Relaxed crystal structures

HoSI (Pmmn), relaxed in vdW-DF-cx:
{"group": "Pmmn", "origin": 2, "cell": {"a": 4.102, "b": 5.308, "c": 9.094}, "sites": [["Ho", "2a", 0.25, 0.25, 0.1194], ["S", "2b", 0.25, 0.75, 0.0752], ["I", "2b", 0.25, 0.75, 0.6392]]}

SmSI (R-3m), relaxed in vdW-DF-cx:
{"group": "R-3m", "cell": {"a": 4.531, "c": 32.573}, "sites": [["Sm", "6c", 0, 0, 0.1118], ["S", "6c", 0, 0, 0.1981], ["I", "6c", 0, 0, 0.3842]]}

ErSeI (Pmmn), relaxed in vdW-DF-cx:
{"group": "Pmmn", "origin": 2, "cell": {"a": 4.131, "b": 5.578, "c": 8.74}, "sites": [["Er", "2a", 0.25, 0.25, 0.1231], ["Se", "2b", 0.25, 0.75, 0.0972], ["I", "2b", 0.25, 0.75, 0.6295]]}

LuSI (Pmmn), relaxed in vdW-DF-cx:
{"group": "Pmmn", "origin": 2, "cell": {"a": 4.024, "b": 5.239, "c": 9.043}, "sites": [["Lu", "2a", 0.25, 0.25, 0.1163], ["S", "2b", 0.25, 0.75, 0.0777], ["I", "2b", 0.25, 0.75, 0.6434]]}

AcSI (P4/nmm), relaxed in vdW-DF-cx:
{"group": "P4/nmm", "origin": 2, "cell": {"a": 4.914, "c": 8.019}, "sites": [["Ac", "2c", 0.25, 0.25, 0.1928], ["S", "2a", 0.75, 0.25, 0], ["I", "2c", 0.25, 0.25, 0.6268]]}

AcSeI (P4/nmm), relaxed in vdW-DF-cx:
{"group": "P4/nmm", "origin": 2, "cell": {"a": 5.086, "c": 8.079}, "sites": [["Ac", "2c", 0.25, 0.25, 0.2022], ["Se", "2a", 0.75, 0.25, 0], ["I", "2c", 0.25, 0.25, 0.6247]]}

ScSI (Pmmn), relaxed in vdW-DF-cx:
{"group": "Pmmn", "origin": 2, "cell": {"a": 3.867, "b": 5.06, "c": 8.837}, "sites": [["Sc", "2a", 0.25, 0.25, 0.1105], ["S", "2b", 0.25, 0.75, 0.0809], ["I", "2b", 0.25, 0.75, 0.65]]}

LuSI (R-3m), relaxed in vdW-DF-cx:
{"group": "R-3m", "cell": {"a": 4.322, "c": 32.595}, "sites": [["Lu", "6c", 0, 0, 0.1125], ["S", "6c", 0, 0, 0.1972], ["I", "6c", 0, 0, 0.3852]]}

ErTeI (Pmmn), relaxed in vdW-DF-cx:
{"group": "Pmmn", "origin": 2, "cell": {"a": 4.228, "b": 6.02, "c": 8.545}, "sites": [["Er", "2a", 0.25, 0.25, 0.1307], ["Te", "2b", 0.25, 0.75, 0.1243], ["I", "2b", 0.25, 0.75, 0.621]]}
